Relaxed surfaces of Ni6Si2B (P-62m)

Miller indices refer to the conventional cell with roughly a = 6.0 Å, c = 2.9 Å. A slab's termination, or an adsorbate's site, needn't be the most stable one. Unless it was free, the lattice is the bulk crystal's, which may come from another functional.

A (11-21) slab (4 B, 24 Ni and 8 Si atoms), relaxed in RPBE with the first 18 atoms held:
36
Lattice="6.8099 0 0 -1.564 6.6278 0 0 0 21.3857" pbc="T T F"
Si 5.246 3.76 9.099
Si 2.455 5.969 9.099
Ni 4.019 1.721 9.33
Ni 0.752 4.307 9.33
Ni 1.909 0.311 9.614
Ni -0.135 1.929 9.614
Ni 4.77 6.027 9.69
B 1.841 2.326 10.153
Ni 3.136 3.962 10.178
Si 5.246 0.892 11.208
Si -0.337 5.31 11.208
Ni 5.246 3.271 11.439
Ni 1.979 5.858 11.439
Ni 3.136 1.862 11.722
Ni 1.092 3.48 11.722
Ni 0.752 0.95 11.799
B 3.068 3.876 12.262
Ni 4.363 5.513 12.287
Si 4.135 2.27 7.037
Si 1.259 4.546 7.037
Ni 2.872 0.26 7.307
Ni -0.406 2.855 7.307
Ni 5.527 0.479 7.593
Ni 3.582 4.525 7.552
Ni -0.804 5.489 7.593
B 0.685 0.865 7.921
Ni 1.968 2.487 8.05
Si 2.521 0.235 13.486
Ni 4.796 0.792 13.521
Si -0.35 2.507 13.486
Ni -0.331 4.85 13.521
Ni 1.96 2.476 13.809
Ni 4.324 3.467 13.817
Ni 2.381 5.005 13.817
Ni 0.335 0.424 14.232
B 4.351 5.497 14.234

A (11-21) slab (4 B, 24 Ni and 8 Si atoms), relaxed in RPBE with the first 18 atoms held:
36
Lattice="6.8099 0 0 -1.564 6.6278 0 0 0 21.3857" pbc="T T F"
Ni 0.335 0.424 5.904
B 4.351 5.497 5.902
Ni 1.96 2.476 6.326
Ni 4.324 3.467 6.319
Ni 2.381 5.005 6.319
Si 2.521 0.235 6.649
Ni 4.796 0.792 6.615
Si -0.35 2.507 6.649
Ni -0.331 4.85 6.615
Ni 4.363 5.513 7.849
B 3.068 3.876 7.874
Ni 0.752 0.95 8.337
Ni 3.136 1.862 8.413
Ni 1.092 3.48 8.413
Ni 5.246 3.271 8.696
Ni 1.979 5.858 8.696
Si 5.246 0.892 8.928
Si -0.337 5.31 8.928
B 1.813 2.291 9.964
Ni 3.109 3.928 9.971
Ni 4.728 5.974 10.401
Ni 1.872 0.297 10.546
Ni -0.141 1.891 10.546
Ni 3.998 1.669 10.746
Ni 0.706 4.275 10.746
Si 5.197 3.731 11.083
Si 2.438 5.915 11.083
Ni 1.964 2.482 12.066
B 0.678 0.856 12.24
Ni 5.515 0.451 12.528
Ni -0.828 5.471 12.528
Ni 3.563 4.502 12.629
Ni 2.841 0.244 12.839
Ni -0.415 2.821 12.839
Si 4.12 2.233 13.072
Si 1.227 4.523 13.072

A (11-21) slab with C added as an adsorbate (4 B, 1 C, 24 Ni and 8 Si atoms), relaxed in RPBE with the first 18 atoms held:
37
Lattice="6.8099 0 0 -1.564 6.6278 0 0 0 21.3857" pbc="T T F"
Si 4.135 2.27 5.787
Si 1.259 4.546 5.787
Ni 2.872 0.26 6.057
Ni -0.406 2.855 6.057
Ni 5.527 0.479 6.343
Ni 3.582 4.525 6.302
Ni -0.804 5.489 6.343
B 0.685 0.865 6.671
Ni 1.968 2.487 6.8
Si 5.246 3.76 7.849
Si 2.455 5.969 7.849
Ni 4.019 1.721 8.08
Ni 0.752 4.307 8.08
Ni 1.909 0.311 8.364
Ni -0.135 1.929 8.364
Ni 4.77 6.027 8.44
B 1.841 2.326 8.903
Ni 3.136 3.962 8.928
Si 5.264 0.929 9.985
Si -0.314 5.325 9.999
Ni 1.994 5.902 10.132
Ni 5.259 3.299 10.194
Ni 0.774 0.967 10.501
Ni 3.164 1.874 10.469
Ni 1.093 3.512 10.476
B 3.111 3.862 10.982
Ni 4.381 5.564 11.039
Si 2.481 0.243 12.135
Si -0.339 2.409 12.166
Ni 4.684 0.868 12.345
Ni -0.18 4.693 12.401
Ni 2.238 4.972 12.428
Ni 1.941 2.445 12.553
Ni 4.363 3.512 12.595
Ni 0.332 0.327 12.926
B 3.81 5.829 13.16
C 5.121 5.114 13.307

A (11-21) slab with C added as an adsorbate (4 B, 1 C, 24 Ni and 8 Si atoms), relaxed in RPBE with the first 18 atoms held:
37
Lattice="6.8099 0 0 -1.564 6.6278 0 0 0 21.3857" pbc="T T F"
Si 4.135 2.27 5.787
Si 1.259 4.546 5.787
Ni 2.872 0.26 6.057
Ni -0.406 2.855 6.057
Ni 5.527 0.479 6.343
Ni 3.582 4.525 6.302
Ni -0.804 5.489 6.343
B 0.685 0.865 6.671
Ni 1.968 2.487 6.8
Si 5.246 3.76 7.849
Si 2.455 5.969 7.849
Ni 4.019 1.721 8.08
Ni 0.752 4.307 8.08
Ni 1.909 0.311 8.364
Ni -0.135 1.929 8.364
Ni 4.77 6.027 8.44
B 1.841 2.326 8.903
Ni 3.136 3.962 8.928
Si 5.251 0.921 9.958
Si -0.307 5.32 9.963
Ni 5.282 3.268 10.219
Ni 1.997 5.877 10.169
Ni 3.144 1.839 10.446
Ni 0.74 0.973 10.522
Ni 1.112 3.486 10.541
Ni 4.382 5.533 10.95
B 3.174 3.83 10.979
Si 2.482 0.213 12.143
Ni 4.74 0.722 12.299
Si -0.433 2.441 12.271
Ni -0.354 4.88 12.349
Ni 4.35 3.553 12.596
Ni 2.276 4.946 12.56
Ni 2.217 2.407 12.665
C 0.942 3.67 12.883
B 4.276 5.588 12.92
Ni 0.331 0.44 12.968

A (11-21) slab (4 B, 24 Ni and 8 Si atoms), relaxed in RPBE with the first 18 atoms held:
36
Lattice="6.8099 0 0 -1.564 6.6278 0 0 0 21.3857" pbc="T T F"
Si 4.135 2.27 5.787
Si 1.259 4.546 5.787
Ni 2.872 0.26 6.057
Ni -0.406 2.855 6.057
Ni 5.527 0.479 6.343
Ni 3.582 4.525 6.302
Ni -0.804 5.489 6.343
B 0.685 0.865 6.671
Ni 1.968 2.487 6.8
Si 5.246 3.76 7.849
Si 2.455 5.969 7.849
Ni 4.019 1.721 8.08
Ni 0.752 4.307 8.08
Ni 1.909 0.311 8.364
Ni -0.135 1.929 8.364
Ni 4.77 6.027 8.44
B 1.841 2.326 8.903
Ni 3.136 3.962 8.928
Si 5.242 0.896 9.963
Si -0.332 5.308 9.962
Ni 5.274 3.235 10.185
Ni 1.937 5.876 10.185
Ni 0.748 0.944 10.533
Ni 3.136 1.841 10.471
Ni 1.071 3.475 10.471
Ni 4.342 5.486 10.915
B 3.041 3.842 10.992
Si 2.504 0.216 12.233
Si -0.365 2.486 12.233
Ni 4.789 0.75 12.257
Ni -0.37 4.833 12.256
Ni 1.943 2.456 12.55
Ni 4.304 3.448 12.53
Ni 2.367 4.98 12.531
B 4.337 5.48 12.899
Ni 0.322 0.406 12.965
